Relaxed structures: amorphous Fe55Co34Ta11

A learned potential made each cell by melting and quenching, and DFT then relaxed it at 0 K.

A cell of the glass, with its volume free (Co33Fe54Ta11), relaxed in r2SCAN:
98
Lattice="10.6514 0 0 0 10.6514 0 0 0 10.6514" pbc="T T T"
Fe 2.177 0.146 0.042
Fe 8.704 0.717 0.113
Fe 9.257 8.828 0.126
Co 4.799 10.53 0.314
Fe 7.044 9.713 0.453
Co 6.95 4.898 0.632
Fe 0.135 4.139 0.682
Fe 3.106 7.017 0.827
Co 7.462 7.109 0.904
Fe 5.286 8.273 0.94
Ta 6.603 1.791 1.136
Fe 0.034 10.378 1.306
Co 4.8 3.6 1.397
Fe 2.572 4.615 1.418
Fe 0.664 6.358 1.547
Fe 1.634 2.281 1.556
Fe 5.031 5.881 1.639
Co 3.734 1.303 1.895
Co 9.142 5.206 2.04
Ta 9.545 2.209 2.111
Co 3.509 9.387 2.101
Co 1.337 8.457 2.188
Fe 9.309 7.752 2.287
Fe 8.422 10.296 2.448
Fe 7.228 3.892 2.701
Fe 5.633 10.517 2.768
Co 1.655 0.063 2.863
Co 6.848 8.546 2.891
Co 7.041 6.197 3.125
Ta 0.623 4.401 3.346
Fe 2.661 6.375 3.292
Fe 4.669 7.66 3.309
Fe 5.197 2.474 3.404
Co 3.041 3.343 3.425
Co 7.441 1.589 3.606
Co 1.054 2.004 3.906
Fe 4.941 5.016 3.878
Fe 10.496 9.419 3.881
Co 0.344 6.92 3.998
Fe 3.525 0.629 4.119
Co 9.171 3.395 4.292
Co 9.687 0.835 4.387
Co 8.596 8.133 4.518
Fe 8.797 5.725 4.661
Ta 2.482 8.771 4.709
Fe 7.397 10.227 4.802
Co 6.845 3.487 4.942
Fe 5.07 9.452 4.95
Co 2.381 4.86 5.089
Fe 6.347 7.383 5.123
Fe 5.459 1.412 5.454
Fe 1.221 0.171 5.609
Fe 2.797 2.335 5.726
Co 4.612 3.807 5.849
Fe 4.215 6.349 5.909
Fe 8.081 1.634 5.954
Co 0.047 5.289 6.042
Ta 0.133 2.735 6.105
Fe 10.449 7.976 6.07
Fe 6.636 5.315 6.233
Fe 1.938 6.9 6.278
Co 3.467 0.161 6.474
Co 8.598 3.98 6.625
Ta 7.675 8.698 6.847
Fe 9.847 10.501 6.803
Fe 4.124 8.608 7.127
Fe 5.922 0.014 7.227
Fe 6.483 2.947 7.382
Fe 8.875 6.285 7.391
Ta 2.396 4.355 7.523
Fe 5.944 7.024 7.672
Fe 1.627 9.207 7.683
Co 4.211 2.325 7.881
Co 4.986 4.876 7.971
Ta 1.546 1.428 8.108
Co 0.639 6.614 8.144
Ta 8.92 1.828 8.376
Fe 9.824 8.389 8.406
Ta 10.385 4.16 8.62
Fe 3.233 6.807 8.55
Fe 3.868 0.063 8.743
Co 7.514 4.936 8.738
Fe 8.109 10.132 8.8
Co 5.766 9.108 9.065
Fe 6.317 1.073 9.35
Fe 7.631 7.639 9.34
Fe 10.597 10.457 9.353
Co 5.951 3.436 9.709
Fe 1.995 3.176 9.927
Fe 5.457 6.393 9.925
Co 3.532 8.715 9.88
Co 3.824 4.689 10.003
Fe 1.564 5.608 9.997
Fe 9.534 6.219 10.228
Ta 1.087 8.202 10.241
Fe 4.06 2.057 10.287
Co 0.046 1.937 10.353
Fe 8.526 3.411 10.556

A cell of the glass, with its volume free (Co35Fe56Ta11), relaxed in r2SCAN:
102
Lattice="10.7851 0 0 0 10.7851 0 0 0 10.7851" pbc="T T T"
Co 2.151 2.949 0.169
Fe 0.117 4.668 0.213
Fe 0.815 7.166 0.2
Co 5.179 8.189 0.203
Co 6.651 3.524 0.324
Co 3.881 10.128 0.346
Fe 9.014 2.669 0.526
Co 4.976 5.681 0.471
Fe 2.707 5.254 0.6
Fe 9.836 9.215 0.588
Fe 7.252 5.919 0.677
Co 0.124 1.124 0.799
Ta 1.528 9.65 0.865
Co 7.443 8.167 1.036
Fe 9.537 6.713 1.219
Co 8.633 0.374 1.298
Co 4.353 3.393 1.417
Fe 6.433 10.19 1.551
Co 5.029 1.255 1.736
Co 2.436 1.142 1.803
Co 0.528 3.129 1.933
Fe 2.959 7.686 1.967
Fe 9.057 4.501 2.15
Fe 5.421 7.202 2.299
Fe 7.142 2.281 2.392
Fe 6.228 4.668 2.455
Ta 1.087 5.699 2.518
Fe 8.9 8.754 2.636
Co 4.15 9.753 2.622
Co 3.915 5.455 2.718
Co 0.431 8.16 2.674
Fe 10.568 10.635 2.779
Co 2.647 3.427 2.968
Fe 7.653 6.606 3.101
Fe 9.515 2.218 3.169
Co 8.226 0.067 3.572
Co 5.949 0.641 3.803
Fe 3.607 1.199 3.847
Co 9.797 6.345 3.764
Ta 6.489 8.819 3.909
Fe 1.146 1.831 4.026
Ta 1.852 9.781 4.031
Fe 4.999 3.311 4.133
Fe 7.896 4.319 4.286
Fe 3.72 7.712 4.285
Co 0.638 4.2 4.455
Fe 2.923 5.183 4.773
Ta 5.579 5.814 4.807
Fe 7.622 1.98 4.991
Ta 9.369 8.611 5.03
Co 4.452 10.085 5.065
Ta 1.183 7.146 5.218
Ta 10.233 0.567 5.412
Fe 2.846 2.954 5.494
Co 9.651 3.133 5.457
Co 7.791 6.685 5.663
Co 9.763 5.448 5.883
Fe 7.492 10.518 5.856
Fe 2.304 0.669 6.053
Fe 5.463 8.134 6.068
Ta 5.181 1.569 6.158
Fe 3.032 8.936 6.479
Co 1.291 5.109 6.649
Fe 0.732 9.347 6.644
Fe 7.199 3.798 6.725
Fe 3.562 6.575 6.666
Fe 0.86 2.728 6.803
Ta 4.387 4.185 7.117
Fe 9.943 7.438 7.225
Co 5.516 10.118 7.244
Co 5.986 6.293 7.331
Fe 9.29 1.815 7.412
Fe 7.486 8.436 7.439
Fe 9.299 9.974 7.583
Fe 9.933 4.19 7.859
Fe 0.705 0.547 8.008
Co 8.234 5.895 7.971
Fe 1.721 7.395 8.009
Fe 3.623 0.271 8.109
Fe 7.318 0.671 8.112
Co 2.766 2.413 8.266
Fe 4.475 8.346 8.409
Co 5.641 2.266 8.644
Co 8.069 2.902 9.041
Ta 1.931 4.824 8.959
Co 2.284 9.439 8.998
Fe 6.387 4.69 9.067
Fe 4.265 6.091 9.067
Fe 10.627 6.158 9.072
Fe 0.03 8.999 9.202
Fe 0.193 2.613 9.419
Fe 6.608 7.196 9.479
Fe 5.558 10.28 9.573
Fe 9.444 0.67 9.699
Co 8.915 7.592 9.693
Fe 4.231 3.843 9.836
Fe 7.791 9.63 9.933
Co 1.91 0.763 10.023
Co 8.782 4.849 10.112
Fe 2.979 7.623 10.326
Fe 4.13 1.548 10.353
Fe 6.922 1.242 10.606

A cell of the glass, with its volume free (Co33Fe54Ta11), relaxed in r2SCAN:
98
Lattice="10.6395 0 0 0 10.6395 0 0 0 10.6395" pbc="T T T"
Fe 10.481 0.544 0.066
Fe 5.238 3.824 0.206
Fe 0.138 8.712 0.178
Fe 8.195 9.24 0.191
Fe 6.076 10.569 0.524
Co 7.754 6.999 0.621
Co 2.102 10.49 0.761
Fe 4.061 1.728 1.025
Fe 6.712 2.135 1.034
Fe 9.989 6.6 1.143
Ta 7.938 4.474 1.387
Co 1.752 6.223 1.415
Co 9.286 2.267 1.51
Co 0.203 4.396 1.478
Fe 5.771 5.926 1.638
Ta 1.456 2.193 1.681
Fe 4.198 9.597 1.716
Fe 3.361 4.6 1.93
Co 3.943 7.317 1.894
Fe 1.721 8.498 2.148
Co 6.559 8.518 2.053
Ta 8.004 0.183 2.306
Fe 0.211 10.627 2.382
Fe 9.517 8.604 2.497
Fe 5.444 3.592 2.569
Fe 5.402 1.197 3.009
Co 2.756 0.16 3.06
Co 8.118 6.731 3.097
Fe 7.454 2.602 3.347
Fe 3.368 2.457 3.441
Co 9.397 4.248 3.497
Fe 1.494 4.071 3.621
Ta 0.143 6.328 3.625
Fe 2.635 6.599 3.734
Fe 9.757 1.998 3.775
Fe 6.999 4.906 3.912
Co 5.413 9.811 3.868
Ta 5.464 7.119 4
Fe 7.478 8.924 4.225
Fe 4.098 4.8 4.285
Fe 3.381 8.835 4.257
Fe 0.971 9.11 4.285
Fe 9.536 10.341 4.443
Fe 1.243 1.129 4.6
Co 7.388 0.799 4.854
Fe 9.484 7.976 4.96
Fe 5.381 2.875 5.098
Fe 3.83 0.627 5.299
Co 2.65 3.03 5.531
Fe 0.042 3.545 5.64
Co 9.002 5.504 5.592
Fe 7.989 3.204 5.68
Co 1.831 5.313 5.726
Co 6.098 5.211 5.945
Co 7.275 7.225 5.907
Co 3.747 6.959 5.98
Co 1.013 7.412 6.021
Co 9.648 1.34 6.164
Ta 5.437 9.027 6.334
Fe 2.555 9.184 6.523
Fe 8.07 9.705 6.462
Fe 0.124 9.784 6.523
Fe 5.98 1.061 6.651
Co 3.982 4.634 6.666
Fe 1.838 1.147 6.893
Co 9.308 7.602 7.148
Fe 4.026 2.342 7.365
Co 10.573 5.638 7.612
Co 9.259 3.543 7.691
Fe 6.244 3.587 7.661
Fe 7.881 5.541 7.74
Co 4.026 0.098 7.795
Fe 7.93 1.47 7.878
Ta 1.635 3.717 7.878
Fe 5.34 6.42 7.864
Fe 2.626 6.251 8.088
Co 10.623 1.406 8.259
Fe 0.817 7.932 8.34
Co 7.174 7.939 8.404
Fe 3.868 8.372 8.42
Ta 9.32 9.833 8.654
Co 6.421 10.146 8.726
Fe 4.104 4.194 8.892
Ta 1.68 10.166 8.918
Co 5.538 1.709 9.348
Co 9.35 7.35 9.42
Fe 2.681 1.877 9.598
Fe 7.6 3.298 9.649
Fe 9.163 5.192 9.823
Fe 6.545 5.555 9.795
Fe 0.909 5.96 9.846
Ta 10.404 3.06 10.039
Co 4.067 10.333 10.036
Co 8.153 0.968 10.201
Co 3.872 6.025 10.345
Ta 5.521 8.06 10.406
Fe 2.269 4.078 10.527
Fe 2.636 8.101 10.497

A cell of the glass, with its volume free (Co35Fe56Ta11), relaxed in r2SCAN:
102
Lattice="10.7837 0 0 0 10.7837 0 0 0 10.7837" pbc="T T T"
Co 2.997 1.794 0.094
Fe 4.188 4.033 0.174
Co 7.526 7.945 0.271
Co 6.497 3.854 0.413
Co 8.905 3.831 0.484
Fe 3.313 7.831 0.624
Fe 0.109 2.63 0.674
Fe 5.314 1.723 1.026
Co 9.733 7.023 0.952
Co 1.725 4.126 1.069
Ta 7.182 10.276 1.142
Fe 1.425 6.474 1.511
Fe 9.999 0.397 1.55
Ta 4.072 10.212 1.573
Fe 7.872 2.005 1.698
Ta 1.135 9.175 1.742
Fe 5.492 8.056 1.758
Fe 1.717 1.005 1.884
Ta 7.001 5.951 1.875
Co 10.306 4.985 1.982
Ta 4.015 5.675 2.055
Co 3.381 3.094 2.174
Fe 9.359 8.823 2.381
Fe 5.825 3.294 2.772
Fe 10.146 2.336 2.961
Co 8.31 4.027 2.953
Fe 3.14 7.98 3.072
Fe 6.266 0.721 3.246
Fe 0.162 6.994 3.345
Co 7.223 8.651 3.303
Co 1.845 5.015 3.383
Co 8.6 0.092 3.47
Fe 4.016 1.382 3.47
Co 1.652 2.546 3.683
Fe 0.238 0.016 3.821
Co 5.141 9.508 3.771
Co 2.651 10.329 3.804
Ta 8.539 6.468 4.167
Fe 3.917 3.921 4.34
Fe 10.56 4.408 4.259
Ta 5.436 6.718 4.262
Co 6.551 4.501 4.596
Co 1.181 8.584 4.601
Ta 7.991 2.25 4.685
Fe 9.275 8.857 4.879
Fe 2.884 6.379 4.965
Co 5.449 2.287 5.226
Co 0.006 2.269 5.423
Fe 3.737 8.663 5.444
Fe 6.994 10.599 5.465
Co 4.521 0.059 5.563
Co 2.841 1.714 5.576
Fe 1.828 3.94 5.714
Fe 0.442 6.337 5.677
Fe 8.846 4.476 5.807
Fe 6.83 8.233 5.807
Fe 9.557 0.279 5.912
Ta 1.561 10.498 6.198
Fe 4.814 4.81 6.372
Fe 6.942 5.892 6.458
Fe 9.064 6.942 6.759
Co 2.089 7.908 6.827
Co 10.622 8.701 6.821
Fe 6.726 3.305 6.968
Fe 9.127 2.493 7.169
Co 3.64 3.044 7.174
Co 8.396 9.278 7.206
Co 0.065 4.39 7.256
Fe 2.476 5.6 7.284
Fe 5.251 1.138 7.45
Ta 4.823 7.199 7.356
Co 0.718 1.717 7.576
Co 7.652 0.831 7.731
Co 5.991 9.645 7.674
Fe 3.664 9.652 7.866
Co 8.74 5.054 8.184
Fe 0.562 6.579 8.256
Fe 9.923 0.009 8.379
Fe 2.819 1.071 8.451
Co 7.132 7.413 8.472
Fe 1.155 9.436 8.599
Fe 6.262 5.05 8.725
Co 4.02 5.032 8.781
Fe 3.008 7.629 9.04
Fe 4.966 2.742 9.225
Fe 10.198 2.902 9.192
Fe 7.771 3.174 9.229
Ta 1.961 3.487 9.172
Fe 9.391 7.664 9.181
Fe 7.708 9.724 9.403
Fe 4.738 0.249 9.811
Fe 6.801 1.22 9.932
Fe 5.29 8.718 9.951
Fe 0.811 0.755 10.106
Fe 10.678 5.255 10.245
Co 9.038 1.123 10.315
Fe 2.488 5.775 10.32
Co 8.002 5.755 10.283
Fe 0.898 7.772 10.342
Fe 2.64 9.903 10.311
Co 5.272 6.378 10.488
Fe 9.826 9.465 10.688
